Relaxed structures: F-43m InAs(110) on Fd-3m C(110)

1 cell of InAs(110) on 3 of C(110), with [1-10] along [1-1-2]; the film is strained by +1.2% and +1.2% in the plane and −0.8% along its normal. The learned potential PET-MAD placed the film on the substrate, for up to three pairs of terminations. DFT then relaxed up to 6 Å on each side of the interface, with the rest of the substrate held and the rest of the film rigid, and the same atoms of each slab alone.

The interface (11 As, 66 C, 6 H and 11 In atoms), relaxed in r2SCAN+rVV10:
94
Lattice="2.5165 3.5588 0 -5.0329 3.5588 0 0 0 50.4" pbc="T T F"
H -0.001 1.197 6.778
H -3.775 3.25 6.779
H -1.259 3.25 6.779
H 1.258 3.25 6.779
H -2.518 4.755 6.778
H -0.001 4.755 6.778
C -2.517 1.797 7.69
C 0 1.797 7.69
C -1.258 2.65 7.69
C 1.258 2.65 7.69
C -2.517 5.356 7.69
C -1.258 6.209 7.69
C 0 0.886 8.919
C -3.775 3.561 8.918
C -1.259 3.561 8.918
C 1.258 3.561 8.918
C -2.517 4.444 8.919
C 0 4.444 8.919
C 0 1.778 10.174
C -1.259 2.669 10.174
C 1.258 2.669 10.174
C -2.516 5.337 10.174
C 0 5.337 10.174
C -1.259 6.228 10.174
C 0 0.89 11.429
C -3.775 3.559 11.429
C -1.258 3.559 11.429
C 1.258 3.559 11.429
C -2.517 4.449 11.429
C 0 4.449 11.429
C -2.516 1.779 12.687
C 0 1.779 12.687
C -3.775 2.669 12.687
C -1.258 2.669 12.687
C 1.258 2.669 12.687
C -2.517 5.338 12.687
C 0 0.89 13.945
C -3.775 3.559 13.945
C -1.258 3.559 13.945
C 1.258 3.559 13.945
C -2.517 4.449 13.945
C 0 4.449 13.945
C -2.516 1.779 15.203
C 0 1.779 15.203
C -3.775 2.669 15.203
C -1.258 2.669 15.203
C 1.258 2.669 15.203
C -2.517 5.338 15.203
C 0 0.89 16.462
C -3.775 3.559 16.462
C -1.258 3.559 16.462
C 1.258 3.559 16.462
C -2.517 4.449 16.462
C 0 4.449 16.462
C -0.001 1.779 17.732
C -3.775 2.673 17.724
C -1.262 2.662 17.711
C 1.262 2.666 17.725
C -2.517 5.348 17.715
C 0.002 5.332 17.714
C -0.017 0.896 19.02
C 1.261 3.539 18.994
C -3.774 3.574 19.002
C -1.265 3.576 18.953
C 0.004 4.421 18.964
C -2.508 4.467 18.96
C -1.31 2.67 20.165
C 0.018 5.298 20.182
C -1.193 6.174 20.234
C -0.033 1.851 20.296
C 1.25 2.627 20.275
C -2.51 5.37 20.263
As -2.526 3.811 21.506
In 1.286 4.175 21.784
In -1.967 3.681 24.186
As 0.509 4.601 24.206
In 1.779 3.672 26.307
As -3.293 4.593 26.257
In -2.007 3.688 28.409
As 0.493 4.589 28.409
In 1.767 3.688 30.543
As -3.282 4.589 30.543
In -2.007 3.688 32.678
As 0.493 4.589 32.678
In 1.767 3.688 34.813
As -3.282 4.589 34.812
In -2.007 3.688 36.947
As 0.493 4.589 36.947
In 1.78 3.677 39.049
As -3.259 4.571 39.1
As 0.478 4.59 41.189
In -2.017 3.687 41.291
In 2.119 3.423 42.849
As -3.131 4.467 43.573

The strained slab of F-43m InAs(110) alone (11 As and 11 In atoms), relaxed in r2SCAN+rVV10:
22
Lattice="2.5165 3.5588 0 -5.0329 3.5588 0 0 0 35.84" pbc="T T F"
As -3.108 4.443 7.025
In 2.142 3.399 7.749
In -1.993 3.662 9.308
As 0.502 4.566 9.409
In 1.804 3.652 11.549
As -3.235 4.546 11.499
In -1.984 3.664 13.651
As 0.517 4.565 13.65
In 1.791 3.664 15.785
As -3.258 4.564 15.785
In -1.984 3.664 17.92
As 0.517 4.565 17.92
In 1.791 3.664 20.055
As -3.258 4.564 20.054
In -1.984 3.664 22.189
As 0.517 4.565 22.189
In 1.804 3.652 24.291
As -3.235 4.546 24.342
As 0.502 4.565 26.431
In -1.993 3.662 26.533
In 2.143 3.399 28.091
As -3.108 4.442 28.815
